Relaxed surfaces of ScIrAl5 (P4/mmm)

Miller indices refer to the conventional cell with roughly a = 4.2 Å, c = 6.8 Å. A slab's termination, or an adsorbate's site, needn't be the most stable one. Unless it was free, the lattice is the bulk crystal's, which may come from another functional.

A (001) slab (10 Al, 2 Ir and 2 Sc atoms), relaxed in r2SCAN with the first 9 atoms held:
14
Lattice="4.214 0 0 0 4.214 0 0 0 26.3148" pbc="T T F"
Al 2.107 0 6.204
Al 0 2.107 6.204
Ir 0 0 7.524
Al 2.107 0 8.909
Al 0 2.107 8.909
Sc 0 0 10.909
Al 2.107 2.107 10.909
Al 2.107 0 12.906
Al 0 2.107 12.906
Ir 0 0 14.254
Al 2.107 0 15.622
Al 0 2.107 15.622
Al 2.107 2.107 17.511
Sc 0 0 17.574

A (001) slab with Cl added as an adsorbate (20 Al, 1 Cl, 4 Ir and 4 Sc atoms), relaxed in r2SCAN with the first 18 atoms held:
29
Lattice="4.214 4.214 0 -4.214 4.214 0 0 0 26.3148" pbc="T T F"
Sc 0 0 6.239
Sc 0 4.214 6.239
Al -2.107 2.107 6.305
Al 2.107 2.107 6.305
Al 0 2.107 8.192
Al -2.107 4.214 8.192
Al 2.107 4.214 8.192
Al 0 6.321 8.192
Ir 0 0 9.553
Ir 0 4.214 9.553
Al 0 2.107 10.909
Al -2.107 4.214 10.909
Al 2.107 4.214 10.909
Al 0 6.321 10.909
Sc 0 0 12.906
Al -2.107 2.107 12.906
Al 2.107 2.107 12.906
Sc 0 4.214 12.906
Al 0.022 2.133 14.917
Al -2.081 4.235 14.917
Al 2.101 4.189 14.875
Al -0.024 6.315 14.875
Ir 0.013 0.013 16.271
Ir 0.023 4.237 16.357
Al 2.159 4.496 17.516
Al 0.282 6.373 17.516
Al -0.065 2.121 17.619
Al -2.093 4.149 17.619
Cl 1.631 1.631 19.275

A (001) slab (20 Al, 4 Ir and 4 Sc atoms), relaxed in r2SCAN with the first 18 atoms held:
28
Lattice="4.214 4.214 0 -4.214 4.214 0 0 0 26.3148" pbc="T T F"
Sc 0 0 6.239
Sc 0 4.214 6.239
Al -2.107 2.107 6.305
Al 2.107 2.107 6.305
Al 0 2.107 8.192
Al -2.107 4.214 8.192
Al 2.107 4.214 8.192
Al 0 6.321 8.192
Ir 0 0 9.553
Ir 0 4.214 9.553
Al 0 2.107 10.909
Al -2.107 4.214 10.909
Al 2.107 4.214 10.909
Al 0 6.321 10.909
Sc 0 0 12.906
Al -2.107 2.107 12.906
Al 2.107 2.107 12.906
Sc 0 4.214 12.906
Al -0.003 2.117 14.914
Al -2.097 4.211 14.914
Al 2.117 4.213 14.914
Al -0.001 6.331 14.914
Ir 0.011 0.011 16.294
Ir 0.011 4.225 16.294
Al 0.073 2.124 17.617
Al -2.09 4.287 17.617
Al 2.124 4.287 17.618
Al 0.073 6.338 17.618
